Relaxed structures: Ibam SiS2(110) on P21/m ZrS3(001)

3 cells of SiS2(110) on 5 of ZrS3(001), with [1-11] along [1-10]; the film is strained by +4.2% and −1.6% in the plane and −0.1% along its normal. The learned potential PET-MAD placed the film on the substrate, for up to three pairs of terminations. DFT then relaxed up to 6 Å on each side of the interface, with the rest of the substrate held and the rest of the film rigid, and the same atoms of each slab alone.

The interface (138 S, 24 Si and 30 Zr atoms), relaxed in r2SCAN+rVV10:
192
Lattice="3.6367 5.1429 0 -10.9101 10.2858 0 0 0 57.6" pbc="T T F"
S 0.903 1.978 6.588
S -2.727 5.057 6.581
S 0.91 5.057 6.581
S -6.37 7.121 6.588
S -2.734 7.121 6.588
S 0.903 7.121 6.588
S -10 10.2 6.581
S -6.364 10.2 6.581
S -2.727 10.2 6.581
S -6.37 12.264 6.588
Zr -0.911 0.946 8.157
Zr -4.548 6.089 8.157
Zr -0.911 6.089 8.157
Zr -8.184 11.232 8.157
Zr -4.548 11.232 8.157
S -0.909 3.518 9.069
S -8.183 8.661 9.069
S -4.546 8.661 9.069
S -0.909 8.661 9.069
S -8.183 13.804 9.069
S -6.365 6.085 10.021
S -2.728 6.085 10.021
S 0.908 6.085 10.021
S -10.002 11.228 10.021
S -6.365 11.228 10.021
Zr -2.728 3.515 10.932
Zr 0.909 3.515 10.932
Zr -6.364 8.658 10.932
Zr -2.728 8.658 10.932
Zr -6.364 13.801 10.932
S -0.909 2.474 12.492
S -4.546 4.537 12.512
S -0.909 4.537 12.512
S 2.728 4.537 12.512
S -4.546 7.617 12.492
S -0.909 7.617 12.492
S -8.183 9.68 12.512
S -4.546 9.68 12.512
S -8.183 12.76 12.492
S -4.546 12.76 12.492
S -6.364 6.229 15.532
S -2.728 6.229 15.532
S 0.909 6.229 15.532
S -10.001 11.371 15.532
S -6.364 11.371 15.532
S -2.728 3.149 15.552
S 0.909 3.149 15.552
S -6.364 8.292 15.552
S -2.728 8.292 15.552
S -6.364 13.435 15.552
Zr -0.909 2.108 17.111
Zr -4.546 7.251 17.111
Zr -0.909 7.251 17.111
Zr -8.183 12.394 17.111
Zr -4.546 12.394 17.111
S -4.546 4.681 18.009
S -0.909 4.681 18.009
S 2.728 4.681 18.009
S -8.183 9.824 18.009
S -4.546 9.824 18.009
S 0.909 2.108 18.981
S -6.364 7.251 18.981
S -2.727 7.251 18.981
S 0.909 7.251 18.981
S -6.364 12.394 18.981
Zr -2.728 4.681 19.878
Zr 0.909 4.681 19.878
Zr -10.001 9.823 19.878
Zr -6.364 9.823 19.878
Zr -2.728 9.823 19.878
S -0.909 3.64 21.438
S -8.183 8.783 21.438
S -4.546 8.783 21.438
S -0.909 8.783 21.438
S -8.183 13.925 21.438
S -4.546 5.703 21.458
S -0.909 5.703 21.458
S 2.728 5.703 21.458
S -8.183 10.846 21.458
S -4.546 10.846 21.458
S 0.909 2.251 24.478
S -2.728 4.315 24.498
S 0.909 4.315 24.498
S -6.364 7.394 24.478
S -2.727 7.394 24.478
S 0.909 7.394 24.478
S -10.001 9.458 24.498
S -6.364 9.458 24.498
S -2.728 9.458 24.498
S -6.364 12.537 24.478
Zr -0.909 3.274 26.058
Zr -8.183 8.417 26.058
Zr -4.546 8.417 26.058
Zr -0.909 8.417 26.058
Zr -8.183 13.56 26.058
S -4.547 5.849 26.956
S -0.908 5.844 26.956
S 2.729 5.848 26.955
S -8.181 10.989 26.956
S -4.547 10.988 26.955
S -2.725 3.272 27.927
S 0.909 3.274 27.928
S -6.364 8.416 27.928
S -2.729 8.416 27.926
S -6.363 13.559 27.926
Zr -2.727 5.844 28.823
Zr 0.912 5.842 28.826
Zr -10 10.996 28.824
Zr -6.362 10.981 28.826
Zr -2.732 10.994 28.825
S -0.912 1.726 30.421
S -4.554 4.799 30.357
S -0.907 4.807 30.405
S 2.743 4.799 30.365
S -4.545 6.869 30.422
S -0.909 6.877 30.376
S -8.19 9.946 30.388
S -4.54 9.946 30.395
S -8.172 12.016 30.402
S -4.556 12.016 30.399
S 1.6 3.33 33.295
S -6.685 8.49 33.282
S -0.626 8.492 33.389
S -9.652 10.227 34.439
S -3.537 10.275 34.493
S -1.196 5.141 34.568
Si -7.618 9.65 34.82
Si -8.896 12.198 34.841
Si 0.814 4.483 34.915
Si -6.389 7.094 34.877
Si -1.525 9.666 34.93
Si -0.358 7.078 34.966
S -6.846 11.629 35.132
S 1.66 6.423 35.288
S -4.367 6.49 35.263
S -7.307 8.261 36.427
S 1.178 3.045 36.466
S -1.235 8.262 36.53
S -1.911 5.089 38.158
S -10.403 10.228 38.155
S -4.339 10.231 38.155
S -4.856 6.842 39.285
S 1.205 6.842 39.285
S -7.28 11.985 39.285
Si -0.427 1.077 39.718
Si -1.645 3.646 39.72
Si -2.852 6.22 39.718
Si -4.069 8.789 39.72
Si -5.276 11.363 39.718
Si -6.494 13.932 39.72
S 0.359 3.024 40.155
S -8.127 8.167 40.155
S -2.066 8.167 40.155
S -2.59 4.773 41.279
S -5.014 9.916 41.279
S -7.439 15.059 41.279
S -5.481 6.411 42.963
S 0.58 6.411 42.963
S -7.906 11.554 42.963
S 0.058 3.019 44.091
S -8.427 8.162 44.091
S -2.366 8.162 44.091
Si -5.216 4.967 44.525
Si 0.845 4.967 44.525
Si -6.423 7.54 44.523
Si -0.362 7.54 44.523
Si -7.641 10.11 44.525
Si -8.848 12.683 44.523
S -3.213 4.344 44.961
S 2.849 4.344 44.961
S -5.637 9.487 44.961
S -6.161 6.094 46.084
S -0.1 6.094 46.084
S -8.586 11.236 46.084
S -0.795 2.95 47.823
S -3.22 8.093 47.823
S -5.644 13.235 47.823
S -3.66 4.74 49.119
S 2.401 4.74 49.119
S -6.085 9.883 49.119
Si -0.422 1.561 49.413
Si -1.622 4.134 49.406
Si -2.846 6.704 49.413
Si -4.047 9.277 49.406
Si -5.271 11.847 49.413
Si -6.471 14.42 49.406
S -0.816 6.097 49.727
S -9.302 11.239 49.727
S -3.24 11.239 49.727
S -1.252 2.744 50.995
S -3.676 7.886 50.995
S -6.101 13.029 50.995

The strained slab of Ibam SiS2(110) alone (48 S and 24 Si atoms), relaxed in r2SCAN+rVV10:
72
Lattice="3.6367 5.1429 0 -10.9101 10.2858 0 0 0 32" pbc="T T F"
S 1.68 3.332 7.141
S -6.805 8.475 7.141
S -0.745 8.475 7.141
S -1.185 5.118 8.385
S -9.67 10.261 8.385
S -3.61 10.261 8.384
Si 0.843 4.509 8.722
Si -6.447 7.081 8.726
Si -0.385 7.081 8.726
Si -7.643 9.652 8.721
Si -1.582 9.652 8.721
Si -8.871 12.224 8.726
S -4.412 6.474 9.037
S 1.65 6.474 9.037
S -6.835 11.617 9.037
S 1.195 3.113 10.312
S -7.291 8.256 10.311
S -1.23 8.256 10.311
S -1.939 5.113 12.03
S -10.424 10.256 12.03
S -4.363 10.256 12.03
S -4.881 6.867 13.159
S 1.18 6.867 13.159
S -7.305 12.01 13.159
Si -0.452 1.102 13.592
Si -1.67 3.672 13.594
Si -2.877 6.245 13.592
Si -4.095 8.815 13.594
Si -5.301 11.388 13.592
Si -6.519 13.958 13.594
S 0.334 3.049 14.029
S -8.152 8.192 14.029
S -2.091 8.192 14.029
S -2.615 4.799 15.153
S -5.039 9.942 15.153
S -7.464 15.085 15.153
S -5.506 6.437 16.837
S 0.555 6.437 16.837
S -7.931 11.58 16.837
S 0.033 3.045 17.965
S -8.452 8.188 17.965
S -2.391 8.188 17.965
Si -5.242 4.992 18.399
Si 0.82 4.992 18.399
Si -6.448 7.566 18.397
Si -0.387 7.566 18.397
Si -7.666 10.135 18.399
Si -8.873 12.709 18.397
S -3.238 4.37 18.835
S 2.823 4.37 18.835
S -5.662 9.512 18.835
S -6.186 6.119 19.959
S -0.125 6.119 19.959
S -8.611 11.262 19.959
S -0.82 2.975 21.697
S -3.245 8.118 21.697
S -5.669 13.261 21.697
S -3.686 4.766 22.993
S 2.376 4.766 22.993
S -6.11 9.909 22.993
Si -0.447 1.587 23.287
Si -1.648 4.16 23.28
Si -2.872 6.73 23.287
Si -4.072 9.302 23.28
Si -5.296 11.872 23.287
Si -6.496 14.445 23.28
S -0.841 6.122 23.601
S -9.327 11.265 23.601
S -3.266 11.265 23.601
S -1.277 2.769 24.869
S -3.701 7.912 24.869
S -6.126 13.055 24.869
